Relaxed point defects in Ti8C2N (C2/m)

Each is one defect in a periodic cell, named by the atoms that it adds and removes. Nearby atoms may have rearranged, and its site needn't be the most stable one. Unless it was free, the lattice is the bulk crystal's, which may come from another functional.

Mg in place of one Ti atom (C12MgN6Ti47), relaxed in r2SCAN:
66
Lattice="9.5002 0 0.0091 -4.6342 -3.5409 -9.074 0.1159 7.0819 -9.0695" pbc="T T T"
Ti -0.766 3.492 -17.015
C 1.304 3.547 -16.999
Ti 3.333 3.555 -16.955
Ti -2.918 3.416 -14.753
C -0.885 3.536 -14.767
Ti -0.772 1.455 -14.699
Ti 3.914 2.077 -14.679
Ti 1.226 3.544 -14.726
N 4.912 3.531 -13.593
C -3.525 -0.006 -12.464
Ti 3.874 -0.015 -12.464
Ti 1.181 1.461 -12.514
Ti 5.876 2.073 -12.49
Ti -0.876 3.515 -12.486
C 1.226 3.537 -12.459
Ti 5.928 5.005 -12.539
Ti 1.137 5.614 -12.528
Ti -1.488 0.035 -12.421
Ti 3.26 3.574 -12.406
Ti 6.52 3.504 -10.253
Ti 3.888 -2.099 -10.183
Ti -0.855 -1.464 -10.158
Ti 1.79 -0.029 -10.245
C 3.831 -0.017 -10.187
Ti 5.92 0.037 -10.216
Ti -0.847 1.459 -10.166
C -0.945 3.531 -10.217
Ti 1.157 3.564 -10.205
Ti 3.895 5.008 -10.157
Ti -0.921 5.595 -10.188
Ti 3.858 2.082 -10.141
N 0.125 0.008 -9.068
N 4.859 3.553 -9.071
Ti 1.096 -1.454 -7.974
Ti 1.12 1.473 -7.983
Ti 5.833 2.123 -7.964
Ti 5.879 5.009 -7.989
Ti 1.043 5.63 -7.983
Mg -3.566 -2.063 -7.922
Ti 3.807 0.043 -7.929
Ti -1.554 0.058 -7.899
C 5.909 0.076 -7.936
Ti -0.937 3.525 -7.939
C 1.165 3.553 -7.929
Ti 3.201 3.592 -7.876
Ti 1.722 -0.022 -5.718
C 3.764 -0.009 -5.69
Ti 5.854 0.033 -5.65
Ti 6.47 3.513 -5.709
C 8.504 3.533 -5.664
Ti 1.103 3.571 -5.66
Ti 3.81 -2.092 -5.602
Ti -0.937 -1.475 -5.625
Ti -0.907 1.459 -5.631
Ti 3.803 2.079 -5.601
N 0.06 0 -4.543
N 4.812 3.536 -4.523
Ti 3.755 -0.016 -3.4
C 5.855 -0.002 -3.392
Ti 7.893 0.025 -3.359
Ti 1.058 1.457 -3.421
Ti 5.779 2.079 -3.429
Ti 1.644 -0.065 -1.19
C 3.687 0.009 -1.129
Ti 5.801 0.009 -1.139
N -0.015 -0.013 -0.031

Mg in place of one C atom (C11MgN6Ti48, net moment 0.9 μB), relaxed in r2SCAN:
66
Lattice="9.5002 0 0.0091 -4.6342 -3.5409 -9.074 0.1159 7.0819 -9.0695" pbc="T T T"
Ti -0.843 3.554 -17.195
C 1.28 3.545 -17.022
Ti 3.37 3.541 -16.991
Ti 1.769 3.547 -14.854
Ti -3.004 3.591 -14.898
Ti -0.967 1.169 -14.796
Ti 4.007 2.092 -14.699
Mg -0.492 3.52 -14.338
N 4.969 3.539 -13.584
Ti 1.068 1.497 -12.571
C 1.11 3.537 -12.55
Ti 1.088 5.579 -12.594
C -3.531 0.007 -12.461
Ti 3.872 0.02 -12.463
Ti 6.002 2.095 -12.523
Ti 5.975 4.989 -12.512
Ti -1.499 -0.022 -12.412
Ti 3.254 3.528 -12.441
Ti -0.998 3.556 -11.996
Ti 1.763 0.042 -10.272
Ti 3.874 -2.055 -10.168
Ti -0.878 -1.47 -10.196
C 3.799 0.013 -10.214
Ti 5.903 0.022 -10.201
Ti 3.878 2.084 -10.189
Ti 1.181 3.522 -10.156
Ti 6.49 3.563 -10.184
Ti 3.858 4.993 -10.187
Ti -0.892 1.447 -10.113
Ti -0.86 5.635 -10.108
C -0.946 3.543 -9.996
N 0.111 -0.022 -9.087
N 4.834 3.551 -9.067
Ti -3.614 -2.063 -8.04
Ti 1.064 -1.477 -7.98
Ti 3.806 0.006 -7.954
Ti 1.068 1.444 -7.968
Ti 5.817 2.08 -7.96
Ti 1.155 5.608 -8.001
Ti -1.562 0.034 -7.914
C 5.898 0.016 -7.939
Ti 3.188 3.435 -7.906
C 1.16 3.522 -7.9
Ti -0.935 3.554 -7.88
Ti 5.763 5.03 -7.93
Ti -1.05 -1.181 -5.734
Ti 1.712 0.007 -5.733
C 3.746 -0.032 -5.678
Ti 5.859 0.031 -5.674
Ti 1.108 3.483 -5.656
Ti 6.458 3.566 -5.709
Ti 3.877 -2.087 -5.628
Ti -0.99 1.515 -5.615
Ti 3.782 2.019 -5.618
C 8.492 3.573 -5.638
N 0.043 0.04 -4.55
N 4.786 3.501 -4.539
Ti 1.028 1.461 -3.451
Ti 3.768 -0.017 -3.411
C 5.866 -0.007 -3.399
Ti 5.792 2.08 -3.443
Ti 7.897 -0.008 -3.33
Ti 1.651 -0.026 -1.25
C 3.695 -0.009 -1.205
Ti 5.808 -0.014 -1.138
N 0.041 0.014 -0.03

Mg in place of one N atom (C12MgN5Ti48), relaxed in r2SCAN:
66
Lattice="9.5002 0 0.0091 -4.6342 -3.5409 -9.074 0.1159 7.0819 -9.0695" pbc="T T T"
Ti 3.226 3.172 -17.015
Ti -0.727 3.251 -17.047
C 1.286 3.483 -17.019
Ti -2.984 3.567 -14.835
C -0.938 3.551 -14.83
Ti -0.867 1.442 -14.669
Ti 3.921 2.059 -14.712
Ti 1.199 3.441 -14.722
N 4.879 3.522 -13.619
C -3.524 -0.029 -12.454
Ti 3.87 0.013 -12.483
Ti 1.105 1.441 -12.548
Ti 5.915 2.046 -12.549
Ti -0.904 3.543 -12.51
C 1.204 3.522 -12.482
Ti 5.826 4.969 -12.53
Ti 1.189 5.596 -12.501
Ti -1.493 -0.092 -12.427
Ti 3.24 3.415 -12.416
Ti 3.609 -2.064 -10.329
Ti 1.779 0.107 -10.291
Ti 6.515 3.568 -10.264
Ti -0.794 -1.446 -10.173
Ti 5.911 -0.075 -10.179
C 3.813 -0.035 -10.196
Ti -0.864 1.48 -10.223
Ti 3.895 2.059 -10.183
C -0.949 3.538 -10.245
Ti 1.156 3.518 -10.237
Ti 3.829 4.975 -10.174
Ti -0.869 5.59 -10.22
N 0.162 0.05 -9.1
N 4.843 3.496 -9.104
Mg 4.92 -2.173 -7.982
Ti 1.064 -1.514 -7.999
Ti 1.129 1.473 -8.006
Ti 5.808 2.033 -8.011
Ti -0.937 3.516 -7.963
Ti 5.76 4.91 -7.982
Ti 1.135 5.579 -8.012
Ti -2.255 -1.799 -7.881
C 5.965 -0.079 -7.923
Ti 3.742 0.177 -7.946
Ti -1.44 0.32 -7.881
Ti 3.199 3.476 -7.889
C 1.162 3.55 -7.942
Ti 5.839 -0.065 -5.682
C 3.739 -0.039 -5.707
Ti 1.7 0.088 -5.73
Ti 1.099 3.516 -5.662
Ti 6.456 3.547 -5.748
C 8.5 3.535 -5.672
Ti 3.63 -2.115 -5.558
Ti -0.846 -1.467 -5.62
Ti 3.836 2.055 -5.625
Ti -0.93 1.484 -5.547
N 0.081 -0.013 -4.521
N 4.802 3.507 -4.55
Ti 5.814 2.04 -3.466
Ti 7.867 -0.139 -3.38
Ti 3.721 0.005 -3.406
C 5.83 -0.037 -3.42
Ti 0.993 1.432 -3.379
Ti 5.761 -0.119 -1.176
C 3.637 0.004 -1.136
Ti 1.603 0.084 -1.129
